Relaxed surfaces of Sc2N (R-3m)

Miller indices refer to the conventional cell with roughly a = 3.2 Å, c = 16.0 Å. A slab's termination, or an adsorbate's site, needn't be the most stable one. Unless it was free, the lattice is the bulk crystal's, which may come from another functional.

A (0001) slab (2 N and 4 Sc atoms), relaxed in RPBE:
6
Lattice="3.2556 0 0 -1.6278 2.8194 0 0 0 22.7434" pbc="T T F"
Sc 0 0 7.423
N 0 1.88 8.697
Sc 1.628 0.94 9.888
Sc 0 1.88 12.855
N 1.628 0.94 14.047
Sc 0 0 15.32

A (0001) slab with O added as an adsorbate (8 N, 1 O and 16 Sc atoms), relaxed in RPBE with the first 12 atoms held:
25
Lattice="6.5112 0 0 -3.2556 5.6389 0 0 0 22.7434" pbc="T T F"
Sc 0 0 6.173
Sc 3.256 0 6.173
Sc -1.628 2.819 6.173
Sc 1.628 2.819 6.173
N 0 1.88 7.447
N 3.256 1.88 7.447
N -1.628 4.699 7.447
N 1.628 4.699 7.447
Sc 1.628 0.94 8.638
Sc 4.883 0.94 8.638
Sc 0 3.759 8.638
Sc 3.256 3.759 8.638
Sc 0 1.88 11.556
Sc 3.256 1.901 11.625
Sc -1.646 4.688 11.625
Sc 1.646 4.688 11.625
N 1.626 0.941 12.771
N 4.885 0.941 12.771
N 0 3.757 12.771
N 3.256 3.759 12.782
Sc 3.256 0 14.054
Sc 0 0.078 14.136
Sc -1.561 2.781 14.136
Sc 1.561 2.781 14.136
O 0 1.88 15.1

A (0001) slab with O added as an adsorbate (6 N, 1 O and 12 Sc atoms), relaxed in r2SCAN with the first 9 atoms held:
19
Lattice="0 5.5767 0 -4.8295 2.7883 0 0 0 22.6701" pbc="T T F"
Sc 0 0 6.173
Sc -1.61 2.788 6.173
Sc -3.22 5.577 6.173
N -3.22 1.859 7.442
N 0 1.859 7.442
N -1.61 4.647 7.442
Sc -1.61 0.929 8.619
Sc -3.22 3.718 8.619
Sc 0 3.718 8.619
Sc -1.624 4.655 11.488
Sc -3.234 1.867 11.606
Sc -0.014 1.867 11.606
N -3.197 3.747 12.7
N -0.052 3.748 12.699
N -1.624 6.471 12.7
Sc -1.624 2.884 14.062
Sc -3.156 5.54 14.063
Sc -0.09 5.541 14.062
O -1.622 4.655 15.004
